Relaxed structures: P-62m Pd2Si(0001) on R-3m Bi2Te3(0001)

3 cells of Pd2Si(0001) on 7 of Bi2Te3(0001), with [01-10] along [41-50]; the film is strained by +3.8% and +3.8% in the plane and −7.3% along its normal. The learned potential PET-MAD placed the film on the substrate, for up to three pairs of terminations. DFT then relaxed up to 6 Å on each side of the interface, with the rest of the substrate held and the rest of the film rigid, and the same atoms of each slab alone.

The interface (42 Bi, 72 Pd, 36 Si and 63 Te atoms), relaxed in r2SCAN+rVV10:
213
Lattice="-2.1966 11.4138 0 -8.7864 -7.6092 0 0 0 56" pbc="T T F"
Te -8.779 -7.604 6.943
Te -6.583 -3.8 6.943
Te -8.779 0.005 6.943
Te -4.386 0.005 6.943
Te -6.583 3.81 6.943
Te -2.189 3.81 6.943
Te -4.386 7.614 6.943
Bi -8.78 -2.531 8.65
Bi -4.386 -2.531 8.65
Bi -6.583 1.273 8.65
Bi -2.19 1.273 8.65
Bi -8.78 5.078 8.65
Bi -4.386 5.078 8.65
Bi -2.19 8.882 8.65
Te -8.783 -5.069 10.714
Te -6.586 -1.264 10.714
Te -2.193 -1.264 10.714
Te -8.783 2.54 10.714
Te -4.39 2.54 10.714
Te -6.586 6.345 10.714
Te -2.193 6.345 10.714
Bi -6.59 -3.805 12.75
Bi -8.786 0 12.75
Bi -4.393 0 12.75
Bi 0 0 12.75
Bi -6.59 3.805 12.75
Bi -2.197 3.805 12.75
Bi -4.393 7.609 12.75
Te -8.786 -2.536 14.469
Te -4.393 -2.536 14.469
Te -6.59 1.268 14.469
Te -2.197 1.268 14.469
Te -8.786 5.073 14.469
Te -4.393 5.073 14.469
Te -2.197 8.877 14.469
Te -8.786 -5.073 17.482
Te -6.59 -1.268 17.482
Te -2.197 -1.268 17.482
Te -8.786 2.536 17.482
Te -4.393 2.536 17.482
Te -6.59 6.341 17.482
Te -2.197 6.341 17.482
Bi -6.59 -3.805 19.201
Bi -8.786 0 19.201
Bi -4.393 0 19.201
Bi 0 0 19.201
Bi -6.59 3.805 19.201
Bi -2.197 3.805 19.201
Bi -4.393 7.609 19.201
Te -8.786 -2.536 21.239
Te -4.393 -2.536 21.239
Te -6.59 1.268 21.239
Te -2.197 1.268 21.239
Te -8.786 5.073 21.239
Te -4.393 5.073 21.239
Te -2.197 8.877 21.239
Bi -8.786 -5.073 23.278
Bi -6.59 -1.268 23.278
Bi -2.197 -1.268 23.278
Bi -8.786 2.536 23.278
Bi -4.393 2.536 23.278
Bi -6.59 6.341 23.278
Bi -2.197 6.341 23.278
Te -6.59 -3.805 24.997
Te -8.786 0 24.997
Te -4.393 0 24.997
Te 0 0 24.997
Te -6.59 3.805 24.997
Te -2.197 3.805 24.997
Te -4.393 7.609 24.997
Te -8.786 -2.536 28.009
Te -4.393 -2.536 28.009
Te -6.59 1.268 28.009
Te -2.197 1.268 28.009
Te -8.786 5.073 28.009
Te -4.393 5.073 28.009
Te -2.197 8.877 28.009
Bi -8.786 -5.073 29.728
Bi -6.59 -1.268 29.728
Bi -2.197 -1.268 29.728
Bi -8.786 2.536 29.728
Bi -4.393 2.536 29.728
Bi -6.59 6.341 29.728
Bi -2.197 6.341 29.728
Te -4.392 7.608 31.696
Te -8.791 -7.575 31.821
Te -6.614 -3.841 31.827
Te -8.735 -0.06 31.769
Te -4.366 0.074 31.772
Te -6.659 3.786 31.761
Te -2.161 3.791 31.825
Bi -4.418 -2.455 33.707
Bi -4.447 5.016 33.708
Bi -2.109 8.866 33.711
Bi -8.824 5.105 33.849
Bi -8.796 -2.593 33.852
Bi -6.587 1.268 33.889
Bi -2.129 1.291 33.851
Te -2.123 -1.352 35.441
Te -2.298 6.32 35.444
Te -6.557 6.44 35.441
Te -6.503 -1.286 35.619
Te -8.844 2.473 35.635
Te -4.407 2.613 35.615
Te -8.775 -5.08 35.913
Pd -7.868 -3.173 37.835
Pd -2.11 2.324 37.824
Pd -9.748 4.573 37.816
Si -9.517 -1.273 37.929
Pd -5.371 -0.5 37.948
Si -2.939 -0.055 37.926
Pd -8.692 1.06 37.943
Pd -5.668 3.156 37.943
Si -7.273 5.041 37.925
Pd -3.22 5.861 37.973
Pd -6.45 7.432 37.979
Pd -3.476 9.442 37.971
Si -8.772 -5.102 39.429
Si -5.841 -2.582 39.376
Si -6.576 1.238 39.373
Si -10.259 2.508 39.36
Si -3.634 3.788 39.384
Si -4.381 7.582 39.428
Pd -6.36 -4.968 39.469
Pd -3.533 -1.779 39.549
Pd -7.671 -0.973 39.5
Pd -1.073 0.35 39.461
Pd -4.11 1.401 39.499
Pd -7.951 3.291 39.49
Pd -1.315 4.525 39.465
Pd -5.484 5.384 39.552
Pd -1.925 7.718 39.55
Pd -7.795 -3.272 41.121
Si -9.493 -1.317 41.084
Pd -5.482 -0.488 41.12
Si -2.901 -0.009 41.083
Pd -8.624 1.161 41.121
Pd -2.055 2.437 41.125
Pd -5.627 3.052 41.119
Pd -9.875 4.549 41.123
Si -7.333 5.042 41.082
Pd -3.264 5.801 41.13
Pd -6.479 7.503 41.129
Pd -3.394 9.439 41.126
Si -8.774 -5.103 42.712
Pd -6.296 -5.005 42.711
Si -5.844 -2.566 42.711
Pd -3.506 -1.735 42.712
Pd -7.73 -0.957 42.712
Pd -1.14 0.311 42.712
Si -6.577 1.238 42.712
Pd -4.099 1.336 42.711
Si -10.237 2.507 42.711
Pd -7.899 3.338 42.712
Si -3.647 3.775 42.711
Pd -1.31 4.606 42.712
Pd -5.533 5.384 42.712
Si -4.381 7.579 42.712
Pd -1.903 7.677 42.711
Pd -7.793 -3.29 44.331
Si -9.504 -1.297 44.33
Pd -5.496 -0.52 44.331
Si -2.915 -0.029 44.33
Pd -8.639 1.183 44.33
Pd -2.049 2.451 44.33
Pd -5.596 3.051 44.331
Pd -9.889 4.553 44.331
Si -7.308 5.044 44.33
Pd -3.299 5.821 44.331
Pd -6.442 7.524 44.33
Pd -3.399 9.392 44.331
Si -8.774 -5.099 45.887
Pd -6.288 -5.008 45.947
Si -5.846 -2.566 45.88
Pd -3.509 -1.727 45.946
Pd -7.737 -0.959 45.947
Pd -1.147 0.309 45.947
Si -6.578 1.242 45.887
Pd -4.092 1.333 45.947
Si -10.24 2.507 45.88
Pd -7.902 3.346 45.946
Si -3.65 3.775 45.88
Pd -1.313 4.614 45.946
Pd -5.54 5.382 45.947
Si -4.381 7.583 45.887
Pd -1.895 7.674 45.947
Pd -7.828 -3.239 47.535
Pd -5.438 -0.514 47.537
Pd -8.664 1.13 47.537
Pd -2.074 2.398 47.537
Pd -5.631 3.102 47.535
Pd -9.831 4.558 47.537
Pd -3.241 5.827 47.537
Pd -6.467 7.471 47.537
Pd -3.434 9.443 47.535
Si -9.504 -1.297 47.712
Si -2.914 -0.029 47.712
Si -7.307 5.044 47.712
Si -8.774 -5.104 48.839
Si -5.847 -2.568 48.838
Si -6.578 1.237 48.839
Si -10.241 2.505 48.838
Si -3.651 3.773 48.838
Si -4.381 7.578 48.839
Pd -6.379 -4.909 49.132
Pd -3.55 -1.859 49.135
Pd -7.607 -0.935 49.135
Pd -1.017 0.333 49.135
Pd -4.183 1.432 49.132
Pd -7.943 3.214 49.135
Pd -1.353 4.482 49.135
Pd -5.41 5.406 49.135
Pd -1.986 7.773 49.132

The strained slab of P-62m Pd2Si(0001) alone (72 Pd and 36 Si atoms), relaxed in r2SCAN+rVV10:
108
Lattice="-2.1966 11.4138 0 -8.7864 -7.6092 0 0 0 25.6" pbc="T T F"
Pd -7.867 -3.193 7.237
Si -9.503 -1.304 7.183
Pd -5.368 -0.504 7.238
Si -2.913 -0.036 7.183
Pd -8.684 1.054 7.241
Pd -2.094 2.322 7.241
Pd -5.67 3.148 7.237
Pd -9.761 4.568 7.238
Si -7.306 5.037 7.183
Pd -3.171 5.837 7.238
Pd -6.487 7.395 7.241
Pd -3.473 9.489 7.237
Si -8.769 -5.109 8.548
Si -5.843 -2.572 8.543
Si -6.573 1.232 8.548
Si -10.236 2.501 8.543
Si -3.646 3.769 8.543
Si -4.376 7.573 8.548
Pd -6.335 -4.958 8.764
Pd -3.529 -1.81 8.761
Pd -7.662 -0.95 8.765
Pd -1.072 0.318 8.765
Pd -4.138 1.383 8.764
Pd -7.922 3.263 8.761
Pd -1.332 4.531 8.761
Pd -5.466 5.391 8.765
Pd -1.942 7.724 8.764
Si -9.502 -1.303 10.327
Si -2.913 -0.035 10.327
Si -7.306 5.038 10.327
Pd -7.795 -3.27 10.414
Pd -5.471 -0.521 10.414
Pd -8.649 1.155 10.413
Pd -2.059 2.423 10.413
Pd -5.598 3.071 10.414
Pd -9.864 4.552 10.414
Pd -3.274 5.82 10.414
Pd -6.452 7.496 10.413
Pd -3.402 9.412 10.414
Si -8.771 -5.108 11.974
Pd -6.293 -5.01 11.973
Si -5.84 -2.571 11.973
Pd -3.503 -1.74 11.974
Pd -7.727 -0.963 11.973
Pd -1.137 0.306 11.973
Si -6.574 1.233 11.974
Pd -4.096 1.331 11.973
Si -10.234 2.502 11.973
Pd -7.896 3.333 11.974
Si -3.644 3.77 11.973
Pd -1.306 4.601 11.974
Pd -5.53 5.378 11.973
Si -4.378 7.574 11.974
Pd -1.9 7.672 11.973
Pd -7.79 -3.295 13.593
Si -9.501 -1.302 13.592
Pd -5.493 -0.525 13.592
Si -2.912 -0.034 13.592
Pd -8.635 1.178 13.592
Pd -2.046 2.446 13.592
Pd -5.593 3.046 13.593
Pd -9.886 4.547 13.592
Si -7.305 5.039 13.592
Pd -3.296 5.816 13.592
Pd -6.439 7.519 13.592
Pd -3.396 9.387 13.593
Si -8.771 -5.104 15.149
Si -5.843 -2.571 15.141
Si -6.575 1.237 15.149
Si -10.237 2.502 15.141
Si -3.647 3.77 15.141
Si -4.378 7.578 15.149
Pd -6.285 -5.013 15.209
Pd -3.506 -1.732 15.208
Pd -7.734 -0.964 15.209
Pd -1.144 0.304 15.209
Pd -4.089 1.328 15.209
Pd -7.899 3.341 15.208
Pd -1.31 4.609 15.208
Pd -5.537 5.377 15.209
Pd -1.892 7.669 15.209
Pd -7.824 -3.244 16.796
Pd -5.434 -0.52 16.798
Pd -8.661 1.124 16.799
Pd -2.071 2.393 16.799
Pd -5.628 3.097 16.796
Pd -9.828 4.553 16.798
Pd -3.238 5.821 16.798
Pd -6.464 7.465 16.799
Pd -3.431 9.438 16.796
Si -9.501 -1.303 16.974
Si -2.911 -0.034 16.974
Si -7.304 5.038 16.974
Si -8.771 -5.109 18.101
Si -5.844 -2.573 18.1
Si -6.575 1.232 18.101
Si -10.238 2.5 18.1
Si -3.648 3.768 18.1
Si -4.378 7.573 18.101
Pd -6.376 -4.914 18.393
Pd -3.547 -1.864 18.397
Pd -7.604 -0.94 18.397
Pd -1.014 0.328 18.397
Pd -4.18 1.427 18.393
Pd -7.94 3.209 18.397
Pd -1.35 4.477 18.397
Pd -5.407 5.401 18.397
Pd -1.983 7.768 18.393

The interface (42 Bi, 72 Pd, 36 Si and 63 Te atoms), relaxed in r2SCAN+rVV10:
213
Lattice="-2.1966 11.4138 0 -8.7864 -7.6092 0 0 0 56" pbc="T T F"
Te -8.779 -7.604 6.868
Te -6.583 -3.8 6.868
Te -8.779 0.005 6.868
Te -4.386 0.005 6.868
Te -6.583 3.81 6.868
Te -2.189 3.81 6.868
Te -4.386 7.614 6.868
Bi -8.78 -2.531 8.575
Bi -4.386 -2.531 8.575
Bi -6.583 1.273 8.575
Bi -2.19 1.273 8.575
Bi -8.78 5.078 8.575
Bi -4.386 5.078 8.575
Bi -2.19 8.882 8.575
Te -8.783 -5.069 10.64
Te -6.586 -1.264 10.64
Te -2.193 -1.264 10.64
Te -8.783 2.54 10.64
Te -4.39 2.54 10.64
Te -6.586 6.345 10.64
Te -2.193 6.345 10.64
Bi -6.59 -3.805 12.676
Bi -8.786 0 12.676
Bi -4.393 0 12.676
Bi 0 0 12.676
Bi -6.59 3.805 12.676
Bi -2.197 3.805 12.676
Bi -4.393 7.609 12.676
Te -8.786 -2.536 14.395
Te -4.393 -2.536 14.395
Te -6.59 1.268 14.395
Te -2.197 1.268 14.395
Te -8.786 5.073 14.395
Te -4.393 5.073 14.395
Te -2.197 8.877 14.395
Te -8.786 -5.073 17.407
Te -6.59 -1.268 17.407
Te -2.197 -1.268 17.407
Te -8.786 2.536 17.407
Te -4.393 2.536 17.407
Te -6.59 6.341 17.407
Te -2.197 6.341 17.407
Bi -6.59 -3.805 19.127
Bi -8.786 0 19.127
Bi -4.393 0 19.127
Bi 0 0 19.127
Bi -6.59 3.805 19.127
Bi -2.197 3.805 19.127
Bi -4.393 7.609 19.127
Te -8.786 -2.536 21.165
Te -4.393 -2.536 21.165
Te -6.59 1.268 21.165
Te -2.197 1.268 21.165
Te -8.786 5.073 21.165
Te -4.393 5.073 21.165
Te -2.197 8.877 21.165
Bi -8.786 -5.073 23.203
Bi -6.59 -1.268 23.203
Bi -2.197 -1.268 23.203
Bi -8.786 2.536 23.203
Bi -4.393 2.536 23.203
Bi -6.59 6.341 23.203
Bi -2.197 6.341 23.203
Te -6.59 -3.805 24.922
Te -8.786 0 24.922
Te -4.393 0 24.922
Te 0 0 24.922
Te -6.59 3.805 24.922
Te -2.197 3.805 24.922
Te -4.393 7.609 24.922
Te -8.786 -2.536 27.935
Te -4.393 -2.536 27.935
Te -6.59 1.268 27.935
Te -2.197 1.268 27.935
Te -8.786 5.073 27.935
Te -4.393 5.073 27.935
Te -2.197 8.877 27.935
Bi -8.786 -5.073 29.654
Bi -6.59 -1.268 29.654
Bi -2.197 -1.268 29.654
Bi -8.786 2.536 29.654
Bi -4.393 2.536 29.654
Bi -6.59 6.341 29.654
Bi -2.197 6.341 29.654
Te -8.776 -7.576 31.661
Te -6.573 -3.862 31.69
Te -8.746 0.049 31.695
Te -4.438 -0.003 31.668
Te -2.255 3.815 31.693
Te -4.368 7.578 31.666
Te -6.588 3.803 31.831
Bi -8.789 -2.534 33.627
Bi -4.413 -2.58 33.658
Bi -2.228 1.303 33.655
Bi -2.155 8.889 33.657
Bi -6.571 1.3 33.797
Bi -8.773 5.046 33.796
Bi -4.425 5.077 33.8
Te -8.893 -5.018 35.383
Te -6.584 -1.386 35.384
Te -2.201 -1.27 35.402
Te -2.098 6.409 35.388
Te -8.865 2.489 35.6
Te -4.308 2.497 35.603
Te -6.602 6.429 35.597
Pd -6.39 -2.327 37.931
Pd -3.588 0.785 37.914
Pd -10.708 2.742 37.909
Pd -1.015 2.918 37.933
Pd -1.358 7.061 37.933
Pd -5.453 7.929 37.905
Pd -7.65 1.648 37.957
Pd -4.174 3.977 37.959
Pd -7.927 5.828 37.965
Si -2.188 -1.25 38.225
Si -8.029 -6.32 38.391
Si -8.781 -2.521 38.364
Si -5.864 0.024 38.388
Si -6.583 3.82 38.354
Si -3.659 6.342 38.385
Si -5.113 -3.762 39.453
Pd -4.24 -1.37 39.524
Pd -1.259 0.58 39.526
Si -9.533 1.276 39.452
Si -2.901 2.54 39.453
Pd -3.265 8.442 39.523
Pd -7.625 -4.253 39.599
Pd -7.853 -0.655 39.598
Pd -5.474 2.069 39.618
Pd -8.653 3.726 39.62
Pd -2.078 4.954 39.598
Pd -5.622 5.661 39.616
Pd -6.275 -2.408 41.198
Pd -10.128 -0.405 41.198
Pd -3.509 0.846 41.191
Pd -7.766 1.618 41.212
Pd -10.698 2.645 41.193
Pd -1.147 2.862 41.198
Pd -4.091 3.895 41.21
Pd -7.894 5.947 41.209
Pd -5.54 7.968 41.194
Si -8.04 -6.329 41.325
Si -8.781 -2.523 41.314
Si -2.19 -1.252 41.326
Si -5.853 0.022 41.327
Si -6.585 3.819 41.32
Si -3.657 6.349 41.326
Pd -7.699 -4.279 42.85
Si -5.117 -3.787 42.85
Pd -4.251 -1.307 42.85
Si -9.511 1.286 42.85
Pd -5.502 2.062 42.85
Si -2.921 2.554 42.85
Pd -8.645 3.765 42.85
Pd -2.055 5.034 42.85
Pd -3.306 8.403 42.85
Pd -7.799 -0.708 42.851
Pd -1.209 0.561 42.851
Pd -5.602 5.633 42.851
Si -8.046 -6.324 44.468
Si -8.78 -2.52 44.469
Pd -6.302 -2.422 44.468
Si -2.19 -1.252 44.469
Pd -10.102 -0.421 44.469
Si -5.849 0.017 44.468
Pd -3.512 0.847 44.469
Pd -7.736 1.625 44.468
Pd -10.695 2.651 44.468
Pd -1.146 2.893 44.468
Si -6.584 3.821 44.469
Pd -4.106 3.919 44.468
Pd -7.905 5.92 44.469
Si -3.653 6.357 44.468
Pd -5.539 7.966 44.468
Pd -7.681 -4.283 46.044
Pd -4.263 -1.321 46.044
Pd -7.807 -0.691 46.046
Pd -1.217 0.577 46.046
Pd -5.485 2.058 46.044
Pd -8.656 3.752 46.044
Pd -2.067 5.02 46.044
Pd -5.61 5.65 46.046
Pd -3.288 8.399 46.044
Si -5.117 -3.787 46.092
Si -9.51 1.286 46.092
Si -2.921 2.554 46.092
Pd -6.342 -2.37 47.654
Pd -10.128 -0.484 47.654
Pd -3.539 0.784 47.654
Pd -7.67 1.638 47.654
Pd -10.735 2.703 47.654
Pd -1.08 2.906 47.654
Pd -4.146 3.971 47.654
Pd -7.932 5.857 47.654
Pd -5.473 7.979 47.654
Si -8.047 -6.324 47.87
Si -8.78 -2.518 47.853
Si -2.19 -1.25 47.853
Si -5.851 0.017 47.87
Si -6.583 3.823 47.853
Si -3.654 6.358 47.87
Pd -7.567 -4.255 49.177
Si -5.117 -3.788 49.24
Pd -4.298 -1.436 49.179
Pd -7.883 -0.602 49.178
Pd -1.293 0.666 49.178
Si -9.51 1.285 49.24
Pd -5.371 2.086 49.177
Si -2.92 2.554 49.24
Pd -8.692 3.637 49.179
Pd -2.102 4.905 49.179
Pd -5.686 5.739 49.178
Pd -3.174 8.427 49.177

The strained slab of P-62m Pd2Si(0001) alone (72 Pd and 36 Si atoms), relaxed in r2SCAN+rVV10:
108
Lattice="-2.1966 11.4138 0 -8.7864 -7.6092 0 0 0 25.6" pbc="T T F"
Pd -6.394 -2.322 7.167
Pd -3.561 0.72 7.172
Pd -7.609 1.649 7.168
Pd -1.02 2.917 7.168
Pd -4.197 4.019 7.168
Pd -7.955 5.793 7.172
Pd -1.365 7.061 7.17
Pd -5.413 7.99 7.168
Pd -2 10.36 7.169
Si -8.051 -6.325 7.511
Si -8.784 -2.52 7.504
Si -2.194 -1.252 7.507
Si -5.854 0.016 7.51
Si -6.587 3.821 7.506
Si -3.657 6.357 7.508
Si -5.121 -3.784 8.585
Si -9.514 1.287 8.586
Si -2.925 2.556 8.586
Pd -7.638 -4.27 8.741
Pd -4.284 -1.371 8.745
Pd -7.84 -0.653 8.741
Pd -1.25 0.616 8.742
Pd -5.441 2.07 8.742
Pd -8.676 3.701 8.746
Pd -2.087 4.97 8.745
Pd -5.642 5.689 8.741
Pd -3.245 8.409 8.742
Pd -6.296 -2.431 10.358
Pd -10.103 -0.404 10.359
Pd -3.513 0.864 10.359
Pd -7.753 1.619 10.358
Pd -10.69 2.642 10.358
Pd -1.163 2.888 10.358
Pd -4.1 3.91 10.358
Pd -7.906 5.937 10.358
Pd -5.556 7.961 10.358
Si -8.051 -6.326 10.465
Si -8.784 -2.521 10.458
Si -2.195 -1.252 10.458
Si -5.854 0.015 10.465
Si -6.588 3.82 10.457
Si -3.658 6.357 10.465
Pd -7.702 -4.277 12.012
Si -5.121 -3.785 12.012
Pd -4.255 -1.306 12.012
Pd -7.802 -0.706 12.013
Pd -1.213 0.563 12.013
Si -9.514 1.288 12.012
Pd -5.506 2.064 12.012
Si -2.924 2.556 12.012
Pd -8.648 3.767 12.012
Pd -2.059 5.035 12.012
Pd -5.606 5.635 12.013
Pd -3.309 8.405 12.012
Si -8.05 -6.323 13.63
Si -8.784 -2.518 13.631
Pd -6.306 -2.42 13.63
Si -2.194 -1.25 13.631
Pd -10.106 -0.419 13.631
Si -5.853 0.018 13.63
Pd -3.516 0.849 13.631
Pd -7.74 1.627 13.63
Pd -10.699 2.652 13.63
Pd -1.15 2.895 13.63
Si -6.587 3.823 13.631
Pd -4.109 3.921 13.63
Pd -7.909 5.922 13.631
Si -3.657 6.359 13.63
Pd -5.543 7.968 13.63
Pd -7.685 -4.281 15.206
Pd -4.267 -1.319 15.206
Pd -7.81 -0.69 15.208
Pd -1.22 0.579 15.208
Pd -5.489 2.06 15.206
Pd -8.66 3.754 15.206
Pd -2.07 5.022 15.206
Pd -5.614 5.652 15.208
Pd -3.292 8.401 15.206
Si -5.121 -3.785 15.254
Si -9.514 1.287 15.254
Si -2.924 2.556 15.254
Pd -6.346 -2.368 16.816
Pd -10.132 -0.482 16.816
Pd -3.542 0.786 16.816
Pd -7.674 1.639 16.816
Pd -10.739 2.705 16.816
Pd -1.084 2.908 16.816
Pd -4.149 3.973 16.816
Pd -7.936 5.859 16.816
Pd -5.477 7.98 16.816
Si -8.051 -6.323 17.032
Si -8.784 -2.516 17.015
Si -2.194 -1.248 17.015
Si -5.854 0.018 17.032
Si -6.587 3.825 17.015
Si -3.658 6.359 17.032
Pd -7.571 -4.253 18.339
Pd -4.302 -1.434 18.341
Pd -7.886 -0.6 18.34
Pd -1.296 0.668 18.34
Pd -5.374 2.088 18.339
Pd -8.695 3.639 18.341
Pd -2.106 4.907 18.341
Pd -5.69 5.741 18.34
Pd -3.178 8.429 18.339
Si -5.121 -3.786 18.401
Si -9.514 1.287 18.401
Si -2.924 2.555 18.401
